Relaxed point defects in Cs4SnTe2Se2 (Pnma)

Each is one defect in a periodic cell, named by the atoms that it adds and removes. Nearby atoms may have rearranged, and its site needn't be the most stable one. Unless it was free, the lattice is the bulk crystal's, which may come from another functional.

Cs in place of one Se atom (Cs33Se15Sn8Te16, charge +2, atomic moments summing to 0.5 μB), loosely relaxed in r2SCAN:
72
Lattice="0 11.2544 -9.4876 0 11.2544 9.4876 16.0124 0 0" pbc="T T T"
Cs 0.032 11.201 -9.33
Se 6.659 11.923 -7.987
Cs 11.5 10.783 -7.86
Sn 13.469 14.123 -6.845
Cs 3.614 10.701 -6.191
Se 14.623 12.015 -6.081
Te 10.86 14.091 -5.848
Te 10.762 8.39 -4.92
Cs 1.198 13.934 -4.778
Cs 14.853 8.361 -4.744
Cs 8.022 11.258 -4.682
Cs 8.093 16.85 -4.73
Cs 8.002 5.594 -4.644
Te 5.191 14.115 -4.492
Te 5.227 8.461 -3.445
Se 1.446 6.305 -3.312
Se 1.393 10.518 -3.326
Cs 12.353 5.05 -3.172
Cs 12.481 11.668 -3.192
Cs 12.395 16.288 -3.155
Sn 2.578 8.426 -2.55
Sn 10.48 8.39 -2.159
Sn 10.614 19.632 -2.059
Cs 4.596 5.146 -1.507
Cs 4.535 11.741 -1.484
Se 9.287 6.318 -1.353
Se 9.357 10.518 -1.405
Cs 4.816 16.425 -1.384
Se 9.356 17.554 -1.377
Te 13.117 8.358 -1.177
Te 13.163 19.581 -0.837
Cs 0.194 5.101 -0.181
Cs 0.244 11.799 -0.179
Cs 9.168 2.737 -0.06
Te 13.187 2.765 -0.128
Te 13.165 14.072 -0.141
Cs 9.166 13.996 -0.042
Cs 6.841 8.467 0.162
Cs 6.935 19.731 0.175
Te 2.702 8.454 0.253
Te 2.817 19.583 0.257
Cs 15.945 16.827 0.39
Te 2.892 2.749 1.189
Te 2.916 14.178 1.169
Se 6.679 4.88 1.454
Cs 11.389 6.039 1.532
Cs 11.384 10.691 1.521
Se 6.63 11.942 1.481
Se 6.76 16.16 1.534
Cs 15.167 8.451 1.748
Cs 11.363 17.212 1.66
Sn 5.498 2.783 2.222
Sn 5.516 14.076 2.231
Sn 13.401 13.895 2.632
Cs 3.67 6.102 3.152
Se 14.642 11.742 3.213
Se 14.696 5.034 3.321
Cs 3.566 10.803 3.272
Cs 3.662 17.366 3.352
Se 14.545 15.979 3.484
Te 10.806 13.887 3.643
Te 10.998 8.377 4.657
Cs 8.075 11.213 4.778
Cs 1.163 13.979 4.793
Te 5.221 14.022 4.994
Cs 14.837 8.3 5.412
Te 5.236 8.401 5.902
Se 1.446 10.569 6.269
Cs 12.571 11.691 6.316
Sn 2.661 8.466 6.975
Cs 4.591 11.766 8.027
Se 9.466 10.514 8.1

Cs in place of one Te atom (Cs33Se16Sn8Te15, charge +1), relaxed in r2SCAN:
72
Lattice="0 11.2544 -9.4876 0 11.2544 9.4876 16.0124 0 0" pbc="T T T"
Cs 11.535 10.785 -8.089
Se 6.599 11.96 -8.034
Sn 13.6 14.064 -6.979
Se 14.928 12.027 -6.224
Cs 3.642 10.731 -6.124
Te 10.994 14.069 -6.055
Te 10.789 8.491 -5.06
Cs 14.944 8.38 -4.827
Cs 7.91 11.388 -4.795
Cs 7.912 16.748 -4.793
Te 4.889 14.067 -4.616
Cs 0.948 14.066 -3.729
Te 5.251 8.444 -3.516
Cs 12.419 5.132 -3.309
Se 1.408 10.474 -3.253
Cs 12.529 11.73 -3.346
Cs 12.53 16.403 -3.346
Se 1.407 17.659 -3.255
Se 1.477 6.272 -3.212
Sn 2.645 8.407 -2.501
Sn 10.496 8.484 -2.291
Sn 10.499 19.648 -2.292
Cs 4.704 5.192 -1.535
Se 9.392 6.354 -1.505
Se 9.348 10.593 -1.529
Cs 4.579 11.744 -1.508
Cs 4.578 16.389 -1.508
Se 9.351 17.54 -1.527
Te 13.111 8.54 -1.285
Te 13.114 19.588 -1.282
Te 13.598 2.81 -0.287
Te 13.29 14.064 -0.292
Cs 15.725 6.26 -0.126
Cs 9.131 14.066 -0.145
Cs 15.726 21.875 -0.128
Cs 8.994 2.811 -0.036
Cs 0.072 11.274 0.071
Cs 0.067 16.865 0.069
Cs 6.94 8.425 0.175
Cs 6.941 19.71 0.175
Te 2.871 8.401 0.282
Te 2.872 19.73 0.276
Te 2.832 14.068 1.159
Cs 1.224 2.813 1.401
Cs 11.536 6.094 1.399
Cs 11.487 10.788 1.42
Se 6.634 11.964 1.434
Se 6.635 16.17 1.433
Cs 11.485 17.344 1.423
Se 6.602 4.92 1.455
Sn 5.119 2.814 1.931
Sn 5.453 14.067 2.172
Sn 13.435 14.065 2.507
Se 14.926 4.848 3.265
Cs 3.562 10.783 3.28
Se 14.595 11.959 3.289
Se 14.594 16.172 3.288
Cs 3.564 17.352 3.281
Cs 3.646 6.15 3.364
Te 10.809 14.064 3.468
Te 10.795 8.387 4.427
Cs 14.942 8.5 4.662
Cs 8.037 11.252 4.687
Cs 8.034 16.881 4.689
Cs 1.109 14.068 4.801
Te 5.209 14.069 4.957
Te 5.253 8.444 5.973
Cs 12.419 11.747 6.179
Se 1.478 10.609 6.273
Sn 2.645 8.474 6.981
Se 9.394 10.523 7.983
Cs 4.702 11.689 7.951

Cs in place of one Te atom (Cs33Se16Sn8Te15, charge +3), relaxed in r2SCAN:
72
Lattice="0 11.2544 -9.4876 0 11.2544 9.4876 16.0124 0 0" pbc="T T T"
Cs 11.661 10.72 -8.02
Se 6.49 11.967 -8.034
Sn 5.821 14.067 -7.004
Sn 13.535 14.062 -6.943
Se 14.858 12.028 -6.155
Cs 3.43 10.541 -6.139
Te 10.902 14.068 -6.062
Te 10.856 8.36 -4.997
Cs 14.915 8.384 -4.823
Cs 8.041 10.947 -4.757
Te 4.336 14.063 -4.79
Te 5.243 8.506 -3.583
Cs 12.476 5.089 -3.305
Se 1.505 6.309 -3.298
Cs 12.475 11.705 -3.308
Cs 0.362 14.066 -3.334
Cs 12.476 16.429 -3.31
Se 1.387 10.528 -3.239
Se 1.385 17.606 -3.239
Sn 2.628 8.441 -2.55
Sn 10.551 8.411 -2.224
Sn 10.554 19.723 -2.232
Cs 4.742 5.253 -1.73
Se 9.406 10.552 -1.526
Cs 4.493 11.73 -1.462
Cs 4.495 16.402 -1.467
Se 9.409 17.583 -1.529
Se 9.382 6.312 -1.417
Te 13.162 19.628 -1.258
Te 13.159 8.503 -1.248
Te 13.376 14.067 -0.311
Cs 9.263 2.813 -0.188
Te 13.621 2.81 -0.233
Cs 15.783 6.134 -0.188
Cs 15.786 21.999 -0.185
Cs 9.191 14.069 -0.13
Cs 6.954 8.559 0.08
Cs 0.046 11.16 0.125
Cs 0.046 16.974 0.126
Cs 6.955 19.575 0.075
Te 2.917 8.355 0.219
Te 2.926 19.775 0.213
Te 2.813 14.069 1.128
Cs 11.551 10.8 1.422
Se 6.642 11.971 1.38
Se 6.64 16.165 1.381
Cs 11.55 17.336 1.423
Se 6.476 4.919 1.46
Cs 11.66 6.156 1.469
Cs 1.291 2.815 1.885
Sn 5.445 14.068 2.109
Sn 13.497 14.068 2.5
Cs 3.573 10.797 3.214
Cs 3.573 17.338 3.216
Se 14.853 4.848 3.33
Cs 3.421 6.333 3.349
Se 14.63 11.959 3.302
Se 14.63 16.177 3.301
Te 10.857 14.071 3.436
Te 10.859 8.522 4.483
Cs 8.124 11.353 4.648
Cs 8.044 5.93 4.73
Cs 14.915 8.497 4.662
Cs 8.122 16.783 4.65
Cs 1.135 14.069 4.773
Te 5.23 14.064 4.896
Te 5.242 8.368 5.898
Se 1.505 10.572 6.189
Cs 12.476 11.791 6.181
Sn 2.629 8.439 6.933
Cs 4.746 11.622 7.756
Se 9.384 10.565 8.068

Cs in place of one Te atom (Cs33Se16Sn8Te15, charge -1), loosely relaxed in r2SCAN:
72
Lattice="0 11.2544 -9.4876 0 11.2544 9.4876 16.0124 0 0" pbc="T T T"
Se 6.497 11.941 -8.047
Cs 11.587 10.907 -7.938
Se 14.84 12.005 -6.277
Cs 3.56 10.726 -6.135
Te 10.585 14.067 -5.689
Te 10.786 8.46 -5.03
Cs 14.934 8.504 -4.852
Cs 7.907 11.507 -4.787
Cs 7.909 16.629 -4.787
Te 4.741 14.065 -4.652
Cs 0.652 14.067 -3.819
Te 5.27 8.447 -3.543
Cs 12.459 11.777 -3.439
Cs 12.459 16.356 -3.437
Cs 12.547 5.123 -3.281
Se 1.464 6.36 -3.264
Se 1.445 10.539 -3.23
Se 1.449 17.594 -3.227
Sn 2.665 8.45 -2.519
Sn 10.534 8.454 -2.251
Sn 10.538 19.681 -2.247
Cs 4.607 5.175 -1.557
Se 9.472 6.303 -1.451
Se 9.329 10.533 -1.489
Cs 4.582 11.758 -1.52
Cs 4.585 16.373 -1.52
Se 9.331 17.602 -1.488
Te 13.139 8.568 -1.246
Te 13.146 19.569 -1.247
Te 14.543 2.816 -1.027
Te 13.311 14.063 -0.33
Cs 9.177 14.069 -0.221
Cs 15.766 6.227 -0.118
Cs 15.767 21.902 -0.116
Cs 0.054 11.236 0.044
Cs 0.056 16.896 0.047
Cs 8.986 2.811 0.225
Cs 6.953 8.368 0.166
Cs 6.955 19.765 0.165
Te 2.913 8.427 0.267
Te 2.911 19.702 0.273
Te 2.857 14.067 1.165
Se 6.495 4.937 1.441
Cs 11.498 10.775 1.435
Se 6.669 11.964 1.428
Se 6.666 16.168 1.431
Cs 11.5 17.36 1.437
Cs 1.208 2.813 1.61
Cs 11.585 5.974 1.551
Sn 5.028 2.811 1.902
Sn 13.434 2.815 2.189
Sn 5.476 14.065 2.164
Sn 13.484 14.069 2.47
Se 14.843 4.878 3.21
Se 14.627 11.95 3.234
Se 14.627 16.186 3.238
Cs 3.531 10.833 3.284
Cs 3.531 17.298 3.284
Cs 3.562 6.155 3.354
Te 10.854 14.07 3.441
Te 10.786 8.417 4.462
Cs 14.935 8.372 4.635
Cs 8.098 11.276 4.718
Cs 8.096 16.86 4.721
Te 5.252 14.066 4.957
Cs 0.827 14.066 5.238
Te 5.27 8.439 5.948
Se 1.464 10.518 6.225
Cs 12.549 11.753 6.206
Sn 2.665 8.43 6.974
Cs 4.607 11.701 7.932
Se 9.472 10.578 8.035

Cs in place of one Te atom (Cs33Se16Sn8Te15, charge +2, atomic moments summing to 0.5 μB), relaxed in r2SCAN:
72
Lattice="0 11.2544 -9.4876 0 11.2544 9.4876 16.0124 0 0" pbc="T T T"
Cs 11.596 10.751 -8.069
Se 6.569 11.952 -8.054
Sn 13.586 14.067 -6.985
Se 14.913 12.03 -6.221
Cs 3.557 10.655 -6.12
Te 10.971 14.068 -6.078
Te 10.784 8.454 -5.044
Cs 14.93 8.38 -4.828
Cs 7.957 11.23 -4.768
Te 4.764 14.065 -4.64
Cs 0.752 14.066 -3.623
Te 5.251 8.474 -3.548
Cs 12.435 5.138 -3.306
Se 1.4 10.49 -3.252
Cs 12.509 11.736 -3.337
Cs 12.51 16.398 -3.338
Se 1.401 17.645 -3.255
Se 1.493 6.281 -3.234
Sn 2.642 8.418 -2.519
Sn 10.495 8.474 -2.271
Sn 10.5 19.661 -2.266
Cs 4.743 5.234 -1.642
Se 9.37 6.352 -1.472
Se 9.355 10.595 -1.521
Cs 4.532 11.73 -1.468
Cs 4.532 16.404 -1.469
Se 9.358 17.539 -1.519
Te 13.106 8.543 -1.273
Te 13.112 19.585 -1.274
Te 13.611 2.813 -0.29
Te 13.303 14.067 -0.287
Cs 15.729 6.252 -0.155
Cs 15.73 21.885 -0.159
Cs 9.118 2.812 -0.138
Cs 9.152 14.068 -0.111
Cs 6.934 8.502 0.144
Cs 0.049 11.248 0.085
Cs 0.047 16.889 0.081
Cs 6.935 19.634 0.143
Te 2.895 8.394 0.259
Te 2.89 19.738 0.256
Te 2.814 14.068 1.147
Se 6.571 4.928 1.435
Cs 11.593 6.131 1.416
Cs 11.493 10.797 1.431
Se 6.628 11.965 1.42
Se 6.625 16.165 1.42
Cs 11.494 17.337 1.433
Cs 1.245 2.813 1.493
Sn 5.378 2.813 2.121
Sn 5.438 14.064 2.15
Sn 13.45 14.065 2.514
Se 14.913 4.849 3.267
Cs 3.553 10.79 3.259
Se 14.602 11.954 3.292
Se 14.602 16.177 3.289
Cs 3.552 17.345 3.258
Cs 3.559 6.225 3.367
Te 10.821 14.066 3.477
Te 10.786 8.419 4.449
Cs 7.959 5.648 4.721
Cs 14.929 8.499 4.66
Cs 8.067 11.287 4.673
Cs 8.068 16.843 4.672
Cs 1.105 14.068 4.796
Te 5.212 14.066 4.933
Te 5.254 8.409 5.941
Se 1.492 10.599 6.249
Cs 12.435 11.742 6.182
Sn 2.643 8.463 6.965
Cs 4.74 11.646 7.845
Se 9.373 10.527 8.019

Sn in place of one Se atom (Cs32Se15Sn9Te16, charge -2), relaxed in r2SCAN:
72
Lattice="0 11.2544 -9.4876 0 11.2544 9.4876 16.0124 0 0" pbc="T T T"
Se 6.621 11.891 -8.063
Cs 11.509 10.84 -8.017
Sn 13.566 14.109 -6.828
Cs 3.528 10.64 -6.317
Se 14.488 11.713 -6.26
Te 10.73 14.054 -5.873
Te 10.777 8.456 -4.931
Cs 1.14 13.799 -4.91
Cs 8.066 11.336 -4.791
Cs 7.984 5.631 -4.717
Cs 14.851 8.442 -4.747
Te 5.201 13.995 -4.561
Te 5.221 8.367 -3.569
Cs 12.872 16.507 -3.533
Se 1.451 10.467 -3.313
Cs 12.43 11.804 -3.309
Cs 12.442 5.15 -3.156
Se 1.379 6.272 -3.24
Sn 0.806 17.244 -3.183
Sn 2.609 8.366 -2.541
Sn 10.552 8.464 -2.151
Sn 10.557 19.695 -2.215
Cs 4.474 16.421 -1.59
Cs 4.448 5.056 -1.49
Cs 4.501 11.712 -1.528
Se 9.408 17.552 -1.495
Se 9.397 6.354 -1.361
Se 9.326 10.556 -1.441
Te 13.175 19.708 -1.21
Te 13.165 8.497 -1.134
Te 13.215 2.765 -0.277
Cs 9.125 14.121 -0.172
Te 13.15 14.173 -0.249
Cs 6.805 19.644 -0.065
Cs 9.189 2.787 0.029
Cs 15.993 11.264 -0.023
Cs 15.987 22.422 -0.048
Cs 6.84 8.397 0.141
Te 2.822 19.635 0.123
Cs 0.001 5.565 0.244
Te 2.835 8.408 0.226
Cs 0.041 16.883 0.338
Te 2.837 2.695 1.092
Te 2.827 14.024 1.169
Se 6.583 4.863 1.402
Se 6.65 11.97 1.39
Se 6.581 16.184 1.434
Cs 11.513 17.487 1.447
Cs 11.675 6 1.533
Cs 11.423 10.848 1.489
Sn 5.426 2.744 2.147
Sn 5.442 14.051 2.17
Sn 13.314 14.175 2.539
Cs 3.486 17.361 3.23
Cs 3.549 6.052 3.349
Cs 3.559 10.707 3.254
Se 14.501 12.075 3.251
Se 14.504 16.223 3.425
Te 10.699 14.169 3.529
Se 0.016 5.91 3.801
Te 10.78 8.432 4.454
Cs 8.01 5.578 4.697
Cs 7.905 11.135 4.723
Cs 14.796 8.951 4.86
Cs 1.071 14.054 4.87
Te 5.21 14.041 4.953
Te 5.226 8.427 5.822
Se 1.549 10.739 6.192
Cs 12.354 11.796 6.224
Sn 2.39 8.345 6.753
Cs 4.545 11.582 7.943
Se 9.313 10.55 8.006

Sn in place of one Se atom (Cs32Se15Sn9Te16, charge -1, atomic moments summing to 0.4 μB), relaxed in r2SCAN:
72
Lattice="0 11.2544 -9.4876 0 11.2544 9.4876 16.0124 0 0" pbc="T T T"
Se 6.614 11.891 -8.061
Cs 11.492 10.856 -8.002
Sn 13.575 14.144 -6.829
Cs 3.553 10.63 -6.311
Se 14.468 11.74 -6.265
Te 10.763 14.071 -5.876
Te 10.77 8.451 -4.927
Cs 1.106 13.703 -4.888
Cs 14.846 8.458 -4.757
Cs 8.071 11.352 -4.771
Cs 8.063 16.774 -4.806
Cs 7.995 5.635 -4.716
Te 5.147 14.024 -4.564
Te 5.217 8.378 -3.563
Cs 12.792 16.474 -3.465
Se 1.45 10.485 -3.311
Cs 12.429 11.783 -3.309
Cs 12.444 5.151 -3.152
Se 1.375 6.284 -3.247
Sn 0.928 17.208 -3.211
Sn 2.605 8.376 -2.549
Sn 10.599 19.686 -2.24
Sn 10.549 8.463 -2.15
Cs 4.466 5.067 -1.516
Cs 4.503 11.708 -1.526
Cs 4.508 16.39 -1.519
Se 9.457 17.557 -1.516
Se 9.386 6.351 -1.377
Se 9.332 10.558 -1.428
Te 13.192 19.741 -1.208
Te 13.162 8.48 -1.128
Te 13.192 2.782 -0.252
Cs 9.133 14.128 -0.155
Te 13.16 14.168 -0.232
Cs 9.186 2.773 0.004
Cs 15.977 11.256 -0.026
Cs 6.859 19.638 -0.032
Cs 15.954 22.482 -0.02
Cs 6.842 8.409 0.102
Te 2.783 19.603 0.115
Cs 0.029 5.559 0.212
Te 2.824 8.433 0.22
Cs 15.995 16.827 0.366
Te 2.816 2.695 1.101
Te 2.813 14.047 1.175
Se 6.582 4.851 1.39
Se 6.634 11.981 1.39
Se 6.592 16.189 1.443
Cs 11.581 5.995 1.472
Cs 11.433 10.831 1.48
Cs 11.489 17.468 1.48
Sn 5.413 2.742 2.145
Sn 5.434 14.062 2.17
Sn 13.312 14.162 2.553
Cs 3.547 6.054 3.21
Cs 3.535 10.747 3.232
Se 14.508 12.064 3.26
Cs 3.5 17.352 3.257
Se 14.501 16.21 3.436
Te 10.698 14.14 3.529
Se 0.035 5.878 3.876
Te 10.819 8.429 4.458
Cs 7.935 11.158 4.71
Cs 14.768 8.977 4.753
Te 5.205 14.042 4.944
Cs 1.069 14.053 4.872
Te 5.177 8.386 5.833
Se 1.515 10.733 6.2
Cs 12.354 11.853 6.242
Sn 2.463 8.416 6.767
Se 9.366 10.511 7.998
Cs 4.545 11.634 7.955

Sn in place of one Te atom (Cs32Se16Sn9Te15, charge -2), relaxed in r2SCAN:
72
Lattice="0 11.2544 -9.4876 0 11.2544 9.4876 16.0124 0 0" pbc="T T T"
Se 6.636 11.95 -8.177
Cs 11.493 10.803 -7.992
Sn 5.52 14.065 -7.081
Sn 13.383 14.067 -6.905
Cs 3.608 10.832 -6.219
Se 14.587 11.947 -6.17
Te 10.737 14.066 -5.883
Te 10.851 8.417 -4.979
Cs 14.899 8.45 -4.838
Cs 7.928 11.232 -4.843
Cs 1.211 14.065 -4.756
Cs 7.976 5.657 -4.718
Sn 5.261 14.068 -4.315
Te 5.202 8.369 -3.558
Se 1.358 6.303 -3.312
Se 1.377 10.514 -3.326
Cs 12.452 11.742 -3.271
Cs 12.452 16.392 -3.271
Se 1.378 17.623 -3.325
Cs 12.521 5.146 -3.242
Sn 2.566 8.409 -2.557
Sn 10.613 8.435 -2.189
Sn 10.613 19.698 -2.191
Se 9.44 6.323 -1.459
Se 9.393 10.523 -1.463
Cs 4.492 11.699 -1.502
Cs 4.493 16.437 -1.501
Se 9.394 17.61 -1.464
Cs 4.447 5.076 -1.448
Te 13.228 8.436 -1.164
Te 13.227 19.697 -1.165
Te 13.194 2.812 -0.242
Cs 9.031 14.067 -0.228
Te 13.202 14.066 -0.246
Cs 0.088 0.128 0.048
Cs 9.094 2.811 -0.05
Cs 0.088 5.495 0.048
Cs 0.023 11.229 -0.025
Cs 0.022 16.91 -0.027
Cs 6.857 8.369 0.061
Cs 6.857 19.763 0.061
Te 2.766 8.382 0.248
Te 2.773 19.742 0.255
Te 2.833 2.811 1.128
Te 2.806 14.072 1.212
Se 6.635 4.924 1.308
Cs 11.496 6.076 1.495
Cs 11.508 10.774 1.474
Se 6.611 11.958 1.466
Se 6.614 16.182 1.467
Cs 11.507 17.36 1.472
Sn 5.43 14.071 2.194
Sn 13.426 14.065 2.543
Cs 3.512 10.746 3.248
Se 14.588 4.933 3.318
Cs 3.607 6.047 3.266
Se 14.618 11.964 3.289
Se 14.617 16.168 3.288
Cs 3.511 17.39 3.251
Te 10.809 14.065 3.553
Te 10.854 8.457 4.507
Cs 7.929 5.647 4.64
Cs 14.899 8.43 4.65
Cs 7.976 11.225 4.769
Cs 1.138 14.067 4.858
Te 5.205 14.071 4.973
Te 5.199 8.512 5.926
Se 1.361 10.577 6.179
Cs 12.519 11.736 6.246
Sn 2.567 8.471 6.938
Se 9.44 10.555 8.028
Cs 4.45 11.802 8.04

Sn in place of one Te atom (Cs32Se16Sn9Te15, charge -1, atomic moments summing to 0.3 μB), relaxed in r2SCAN:
72
Lattice="0 11.2544 -9.4876 0 11.2544 9.4876 16.0124 0 0" pbc="T T T"
Se 6.632 11.961 -8.143
Cs 11.501 10.771 -8.009
Sn 13.408 14.069 -6.913
Cs 3.587 10.797 -6.238
Se 14.581 11.958 -6.163
Te 10.793 14.063 -5.925
Te 10.855 8.415 -4.981
Cs 14.894 8.433 -4.825
Cs 7.976 11.21 -4.828
Cs 7.984 5.636 -4.731
Cs 1.185 14.072 -4.721
Sn 5.249 14.077 -4.336
Te 5.193 8.381 -3.561
Cs 12.512 5.14 -3.257
Se 1.373 6.318 -3.302
Se 1.382 10.527 -3.32
Cs 12.461 11.731 -3.251
Cs 12.462 16.401 -3.251
Se 1.382 17.612 -3.317
Sn 2.573 8.424 -2.572
Sn 10.608 8.428 -2.196
Sn 10.61 19.703 -2.196
Cs 4.47 5.096 -1.454
Se 9.437 6.318 -1.461
Se 9.405 10.522 -1.459
Se 9.406 17.609 -1.459
Cs 4.474 11.664 -1.449
Cs 4.471 16.473 -1.448
Te 13.221 8.438 -1.18
Te 13.222 19.691 -1.18
Te 13.162 2.812 -0.209
Cs 9.047 14.064 -0.181
Te 13.191 14.064 -0.244
Cs 9.09 2.811 -0.072
Cs 0.079 0.094 0.027
Cs 0.079 5.53 0.028
Cs 0.011 11.235 -0.027
Cs 0.009 16.901 -0.029
Cs 6.86 8.378 0.061
Cs 6.861 19.755 0.062
Te 2.774 8.406 0.216
Te 2.778 19.73 0.221
Te 2.797 2.809 1.192
Te 2.795 14.07 1.216
Se 6.633 4.915 1.35
Cs 11.502 6.108 1.476
Cs 11.505 10.776 1.473
Se 6.619 11.964 1.465
Se 6.621 16.174 1.464
Cs 11.505 17.356 1.472
Sn 5.425 14.07 2.192
Sn 5.482 2.81 2.348
Sn 13.426 14.064 2.541
Se 14.583 4.924 3.325
Cs 3.585 6.078 3.254
Cs 3.514 10.752 3.251
Se 14.615 11.963 3.286
Se 14.613 16.167 3.286
Cs 3.513 17.383 3.253
Te 10.811 14.066 3.541
Te 10.854 8.459 4.506
Cs 7.974 5.668 4.664
Cs 14.893 8.447 4.662
Cs 7.985 11.245 4.758
Cs 1.136 14.068 4.828
Te 5.197 14.069 4.971
Te 5.193 8.505 5.931
Se 1.375 10.562 6.187
Cs 12.511 11.741 6.232
Sn 2.574 8.457 6.923
Se 9.439 10.559 8.026
Cs 4.473 11.783 8.031

Sn in place of one Cs atom (Cs31Se16Sn9Te16, charge +3), loosely relaxed in r2SCAN:
72
Lattice="0 11.2544 -9.4876 0 11.2544 9.4876 16.0124 0 0" pbc="T T T"
Cs 11.981 10.374 -8.229
Se 6.495 11.848 -7.898
Sn 5.292 13.919 -7.205
Se 15.435 11.676 -6.912
Te 11.531 13.727 -6.584
Cs 3.518 10.777 -5.907
Te 10.853 8.366 -4.987
Cs 14.955 8.32 -4.896
Cs 7.935 10.974 -4.678
Te 4.983 14.099 -4.481
Cs 1.095 13.852 -4.33
Te 5.195 8.462 -3.466
Cs 12.375 16.181 -3.478
Cs 12.483 5.054 -3.32
Se 1.443 6.368 -3.303
Cs 12.507 11.608 -3.264
Se 1.314 10.532 -3.177
Se 1.12 18.081 -3.056
Sn 2.579 8.463 -2.473
Sn 10.518 19.561 -2.33
Sn 10.604 8.333 -2.199
Cs 4.446 5.168 -1.609
Se 9.232 17.498 -1.622
Se 9.441 10.461 -1.48
Cs 4.388 16.482 -1.481
Te 13.154 19.406 -1.496
Se 9.446 6.221 -1.41
Cs 4.447 11.749 -1.39
Te 13.223 8.367 -1.213
Te 14.692 2.358 -0.607
Te 13.15 13.99 -0.268
Cs 8.908 2.715 -0.109
Cs 0.024 5.974 -0.112
Cs 9.064 14.006 -0.095
Cs 15.774 16.851 0.039
Cs 6.927 8.426 0.102
Cs 16.01 11.288 0.082
Cs 7.051 19.706 0.183
Sn 0.814 0.55 0.266
Te 2.875 8.469 0.304
Te 1.898 20.356 0.668
Te 2.6 2.69 1.031
Te 2.753 14.192 1.164
Se 6.231 4.81 1.439
Cs 11.516 10.733 1.442
Se 6.572 16.24 1.369
Cs 11.364 17.253 1.372
Cs 11.655 6.086 1.465
Se 6.533 11.989 1.469
Sn 14.148 2.681 2.144
Sn 5.384 14.143 2.127
Sn 13.388 14.025 2.525
Se 15.057 4.767 3.189
Cs 3.457 10.916 3.284
Se 14.629 11.963 3.318
Se 14.488 16.178 3.251
Cs 3.547 17.448 3.277
Cs 3.106 6.117 3.403
Te 10.792 13.986 3.546
Te 10.63 8.347 4.363
Cs 14.655 8.498 4.48
Cs 7.635 5.882 4.7
Cs 8.083 11.372 4.708
Cs 8.054 16.815 4.712
Cs 1.025 14.243 4.839
Te 5.165 14.141 4.904
Cs 12.539 11.631 6.223
Te 4.795 8.74 6.356
Se 1.089 11.197 7.124
Sn 2.231 8.848 7.352
Se 9.492 10.472 8.016
Cs 4.731 12.069 7.978

Sn in place of one Cs atom (Cs31Se16Sn9Te16, charge +1), loosely relaxed in r2SCAN:
72
Lattice="0 11.2544 -9.4876 0 11.2544 9.4876 16.0124 0 0" pbc="T T T"
Cs 11.486 10.741 -8.034
Se 6.473 11.939 -7.999
Sn 13.612 14.05 -6.98
Cs 3.432 10.694 -6.154
Se 15.058 12.097 -6.12
Te 11.092 14.058 -5.901
Sn 0.934 14.02 -5.469
Te 10.845 8.45 -4.956
Cs 14.887 8.294 -4.787
Cs 7.881 11.095 -4.683
Te 5.198 14.035 -4.428
Te 5.148 8.408 -3.53
Cs 12.441 5.115 -3.27
Se 1.396 6.255 -3.289
Se 1.293 10.471 -3.297
Se 1.288 17.634 -3.307
Cs 12.649 11.685 -3.191
Cs 12.69 16.441 -3.202
Sn 2.521 8.4 -2.547
Sn 10.591 8.422 -2.173
Sn 10.604 19.687 -2.188
Cs 4.443 5.109 -1.503
Se 9.431 10.54 -1.452
Cs 4.315 11.746 -1.475
Cs 4.296 16.329 -1.48
Se 9.471 17.559 -1.46
Se 9.383 6.32 -1.438
Te 13.213 19.748 -1.161
Te 13.198 8.382 -1.142
Te 13.332 2.801 -0.215
Te 13.155 14.062 -0.202
Cs 16.007 5.72 -0.067
Cs 9.082 14.073 -0.098
Cs 0.009 22.378 -0.097
Cs 9.028 2.786 -0.039
Cs 0 11.3 0.017
Cs 0.014 16.803 0.011
Cs 6.84 8.463 0.06
Cs 6.855 19.603 0.053
Te 2.773 8.409 0.234
Te 2.791 19.681 0.224
Te 2.748 14.034 1.253
Te 2.597 2.773 1.423
Se 6.566 11.95 1.404
Se 6.541 16.158 1.414
Se 6.464 4.871 1.476
Cs 11.474 6.11 1.45
Cs 11.491 10.779 1.501
Cs 11.527 17.365 1.492
Sn 5.388 14.046 2.182
Sn 5.362 2.778 2.327
Sn 13.378 14.067 2.574
Cs 3.538 10.731 3.245
Cs 3.497 17.345 3.247
Cs 3.435 6.111 3.336
Se 14.555 11.962 3.317
Se 14.584 16.156 3.316
Se 15.087 4.718 3.388
Te 10.756 14.071 3.561
Te 10.852 8.406 4.517
Cs 14.908 8.582 4.678
Cs 8.001 11.243 4.703
Cs 7.99 16.856 4.711
Cs 7.914 5.696 4.795
Cs 1.097 14.04 4.825
Te 5.211 14.045 4.971
Te 5.166 8.398 5.948
Se 1.44 10.592 6.186
Cs 12.417 11.762 6.21
Sn 2.54 8.436 6.932
Se 9.38 10.522 8.05
Cs 4.492 11.706 7.981
